Relaxed structures: I41/amd YSi2(001) on Fm-3m SrO(100)

8 cells of YSi2(001) on 9 of SrO(100), with [110] along [011]; the film is strained by −2.3% and −2.3% in the plane and +3.2% along its normal. The learned potential PET-MAD placed the film on the substrate, for up to three pairs of terminations. DFT then relaxed up to 6 Å on each side of the interface, with the rest of the substrate held and the rest of the film rigid, and the same atoms of each slab alone.

The interface (63 O, 64 Si, 63 Sr and 32 Y atoms), relaxed in r2SCAN+rVV10:
222
Lattice="10.9224 0 0 0 10.9224 0 0 0 44.8" pbc="T T F"
Sr 0 0 6.696
Sr 3.64 0 6.696
Sr 7.281 0 6.696
Sr 0 3.641 6.696
Sr 3.64 3.641 6.696
Sr 7.281 3.641 6.696
Sr 0 7.282 6.696
Sr 3.64 7.282 6.696
Sr 7.281 7.282 6.696
O 1.819 1.816 6.767
O 5.46 1.816 6.767
O 9.101 1.816 6.767
O 1.819 5.457 6.767
O 5.46 5.457 6.767
O 9.101 5.457 6.767
O 1.819 9.098 6.767
O 5.46 9.098 6.767
O 9.101 9.098 6.767
O 3.639 0.001 9.247
O 7.28 0.001 9.247
O 10.921 0.001 9.247
Sr 1.821 1.822 9.246
Sr 5.462 1.822 9.246
Sr 9.102 1.822 9.246
O 3.639 3.642 9.247
O 7.28 3.642 9.247
O 10.921 3.642 9.247
Sr 1.821 5.463 9.246
Sr 5.462 5.463 9.246
Sr 9.102 5.463 9.246
O 3.639 7.283 9.247
O 7.28 7.283 9.247
O 10.921 7.283 9.247
Sr 1.821 9.104 9.246
Sr 5.462 9.104 9.246
Sr 9.102 9.104 9.246
Sr 0 0 11.827
Sr 3.641 0 11.827
Sr 7.282 0 11.827
O 1.82 1.82 11.827
O 5.461 1.82 11.827
O 9.102 1.82 11.827
Sr 0 3.641 11.827
Sr 3.641 3.641 11.827
Sr 7.282 3.641 11.827
O 1.82 5.461 11.827
O 5.461 5.461 11.827
O 9.102 5.461 11.827
Sr 0 7.282 11.827
Sr 3.641 7.282 11.827
Sr 7.282 7.282 11.827
O 1.82 9.102 11.827
O 5.461 9.102 11.827
O 9.102 9.102 11.827
O 0 0 14.402
O 3.641 0 14.402
O 7.282 0 14.402
Sr 1.82 1.82 14.402
Sr 5.461 1.82 14.402
Sr 9.102 1.82 14.402
O 0 3.641 14.402
O 3.641 3.641 14.402
O 7.282 3.641 14.402
Sr 1.82 5.461 14.402
Sr 5.461 5.461 14.402
Sr 9.102 5.461 14.402
O 0 7.282 14.402
O 3.641 7.282 14.402
O 7.282 7.282 14.402
Sr 1.82 9.102 14.402
Sr 5.461 9.102 14.402
Sr 9.102 9.102 14.402
Sr 0 0 16.976
Sr 3.641 0 16.976
Sr 7.282 0 16.976
O 1.82 1.82 16.976
O 5.461 1.82 16.976
O 9.102 1.82 16.976
Sr 0 3.641 16.976
Sr 3.641 3.641 16.976
Sr 7.282 3.641 16.976
O 1.82 5.461 16.976
O 5.461 5.461 16.976
O 9.102 5.461 16.976
Sr 0 7.282 16.976
Sr 3.641 7.282 16.976
Sr 7.282 7.282 16.976
O 1.82 9.102 16.976
O 5.461 9.102 16.976
O 9.102 9.102 16.976
O 0.027 0.025 19.526
O 7.258 0.027 19.547
Sr 1.799 1.796 19.525
Sr 9.088 1.805 19.53
O 3.643 3.641 19.528
Sr 5.489 5.487 19.525
Sr 9.124 5.479 19.533
O 0.029 7.256 19.546
O 7.261 7.259 19.528
Sr 1.807 9.085 19.531
Sr 5.481 9.121 19.532
Sr 9.104 9.101 19.524
O 3.643 0.064 19.597
Sr 5.497 1.787 19.56
O 0.067 3.641 19.597
O 7.222 3.642 19.593
Sr 1.789 5.495 19.561
O 3.644 7.219 19.592
O 9.11 1.81 21.909
Sr 3.649 3.64 21.922
O 9.107 5.474 21.914
O 1.814 9.104 21.91
O 5.478 9.101 21.913
O 9.107 9.104 21.909
Sr 7.336 7.333 22.111
Sr 10.875 10.873 22.1
Sr 7.435 3.647 22.182
Sr 10.779 3.638 22.198
Sr 3.65 7.428 22.182
Sr 3.642 10.772 22.199
O 1.827 1.82 22.311
O 5.468 5.462 22.294
Sr 10.856 7.356 22.331
Sr 7.359 10.854 22.325
O 5.379 1.918 22.433
O 1.927 5.37 22.434
Si 2.037 2.028 24.077
Si 5.269 5.259 24.068
Y 5.148 2.168 24.611
Y 2.179 5.136 24.612
Si 8.001 2.203 25.008
Si 10.261 5.125 25.015
Si 2.219 7.987 25.01
Si 5.141 10.248 25.013
Si 7.843 7.821 25.082
Si 10.464 10.443 25.087
Y 7.627 4.986 26.136
Y 5.005 7.613 26.135
Y 10.633 2.343 26.158
Y 2.363 10.619 26.159
Y 10.489 7.784 26.339
Y 7.803 10.47 26.334
Si 2.815 2.798 26.811
Si 4.52 4.503 26.797
Si 7.608 2.279 27.27
Si 10.668 5.053 27.272
Si 2.299 7.592 27.272
Si 7.689 7.671 27.347
Si 5.074 10.653 27.271
Si 10.593 10.575 27.356
Si 3.611 1.143 28.434
Si 1.161 3.592 28.434
Si 6.191 3.744 28.423
Si 3.764 6.173 28.423
Si 9.126 1.015 28.546
Si 9.154 6.317 28.549
Si 1.034 9.108 28.547
Si 6.336 9.137 28.548
Y 6.396 0.953 29.729
Y 9.144 3.665 29.731
Y 0.972 6.377 29.728
Y 3.684 9.125 29.731
Y 9.144 9.126 29.703
Y 0.954 0.935 29.787
Y 3.682 3.664 29.814
Y 6.411 6.393 29.787
Si 3.683 0.935 30.871
Si 9.145 0.935 30.871
Si 0.953 3.665 30.871
Si 6.414 3.665 30.871
Si 3.683 6.396 30.871
Si 9.145 6.396 30.871
Si 0.953 9.127 30.871
Si 6.414 9.127 30.871
Si 5.051 2.299 32.197
Si 10.512 2.299 32.197
Si 2.32 5.03 32.197
Si 7.782 5.03 32.197
Si 5.051 7.76 32.197
Si 10.512 7.76 32.197
Si 2.32 10.491 32.197
Si 7.782 10.491 32.197
Y 2.32 2.298 33.334
Y 7.781 2.298 33.334
Y 5.05 5.029 33.334
Y 10.512 5.029 33.334
Y 2.32 7.759 33.334
Y 7.781 7.759 33.334
Y 5.05 10.49 33.334
Y 10.512 10.49 33.334
Si 5.05 2.297 34.539
Si 10.511 2.297 34.539
Si 2.319 5.027 34.539
Si 7.78 5.027 34.539
Si 5.05 7.758 34.539
Si 10.511 7.758 34.539
Si 2.319 10.488 34.539
Si 7.78 10.488 34.539
Si 0.96 0.938 35.84
Si 6.421 0.938 35.84
Si 3.691 3.669 35.84
Si 9.152 3.669 35.84
Si 0.96 6.399 35.84
Si 6.421 6.399 35.84
Si 3.691 9.13 35.84
Si 9.152 9.13 35.84
Y 3.688 0.938 37.014
Y 9.149 0.938 37.014
Y 0.958 3.668 37.014
Y 6.419 3.668 37.014
Y 3.688 6.399 37.014
Y 9.149 6.399 37.014
Y 0.958 9.129 37.014
Y 6.419 9.129 37.014
Si 0.954 0.937 38.143
Si 6.415 0.937 38.143
Si 3.685 3.668 38.143
Si 9.146 3.668 38.143
Si 0.954 6.399 38.143
Si 6.415 6.399 38.143
Si 3.685 9.129 38.143
Si 9.146 9.129 38.143

The strained slab of I41/amd YSi2(001) alone (64 Si and 32 Y atoms), relaxed in r2SCAN+rVV10:
96
Lattice="10.9224 0 0 0 10.9224 0 0 0 26.88" pbc="T T F"
Si 2.327 2.305 6.777
Si 7.788 2.305 6.777
Si 5.058 5.036 6.777
Si 10.519 5.036 6.777
Si 2.327 7.766 6.777
Si 7.788 7.766 6.777
Si 5.058 10.497 6.777
Si 10.519 10.497 6.777
Y 5.058 2.305 7.936
Y 10.519 2.305 7.936
Y 2.327 5.036 7.936
Y 7.788 5.036 7.936
Y 5.058 7.766 7.936
Y 10.519 7.766 7.936
Y 2.327 10.497 7.936
Y 7.788 10.497 7.936
Si 2.327 2.305 9.084
Si 7.788 2.305 9.084
Si 5.058 5.036 9.084
Si 10.519 5.036 9.084
Si 2.327 7.766 9.084
Si 7.788 7.766 9.084
Si 5.058 10.497 9.084
Si 10.519 10.497 9.084
Si 3.692 0.94 10.388
Si 9.153 0.94 10.388
Si 0.962 3.67 10.388
Si 6.423 3.67 10.388
Si 3.692 6.401 10.388
Si 9.153 6.401 10.388
Si 0.962 9.131 10.388
Si 6.423 9.131 10.388
Y 0.962 0.939 11.582
Y 6.423 0.939 11.582
Y 3.692 3.67 11.582
Y 9.154 3.67 11.582
Y 0.962 6.401 11.582
Y 6.423 6.401 11.582
Y 3.692 9.131 11.582
Y 9.154 9.131 11.582
Si 3.692 0.94 12.773
Si 9.153 0.94 12.773
Si 0.962 3.67 12.773
Si 6.423 3.67 12.773
Si 3.692 6.401 12.773
Si 9.153 6.401 12.773
Si 0.962 9.131 12.773
Si 6.423 9.131 12.773
Si 5.06 2.304 14.099
Si 10.521 2.304 14.099
Si 2.329 5.034 14.099
Si 7.79 5.034 14.099
Si 5.06 7.765 14.099
Si 10.521 7.765 14.099
Si 2.329 10.496 14.099
Si 7.79 10.496 14.099
Y 2.329 2.303 15.236
Y 7.79 2.303 15.236
Y 5.059 5.033 15.236
Y 10.52 5.033 15.236
Y 2.329 7.764 15.236
Y 7.79 7.764 15.236
Y 5.059 10.495 15.236
Y 10.52 10.495 15.236
Si 5.058 2.301 16.441
Si 10.52 2.301 16.441
Si 2.328 5.032 16.441
Si 7.789 5.032 16.441
Si 5.058 7.763 16.441
Si 10.52 7.763 16.441
Si 2.328 10.493 16.441
Si 7.789 10.493 16.441
Si 0.969 0.943 17.741
Si 6.43 0.943 17.741
Si 3.7 3.673 17.741
Si 9.161 3.673 17.741
Si 0.969 6.404 17.741
Si 6.43 6.404 17.741
Si 3.7 9.135 17.741
Si 9.161 9.135 17.741
Y 3.697 0.942 18.916
Y 9.158 0.942 18.916
Y 0.966 3.673 18.916
Y 6.427 3.673 18.916
Y 3.697 6.403 18.916
Y 9.158 6.403 18.916
Y 0.966 9.134 18.916
Y 6.427 9.134 18.916
Si 0.963 0.942 20.045
Si 6.424 0.942 20.045
Si 3.693 3.673 20.045
Si 9.155 3.673 20.045
Si 0.963 6.403 20.045
Si 6.424 6.403 20.045
Si 3.693 9.134 20.045
Si 9.155 9.134 20.045
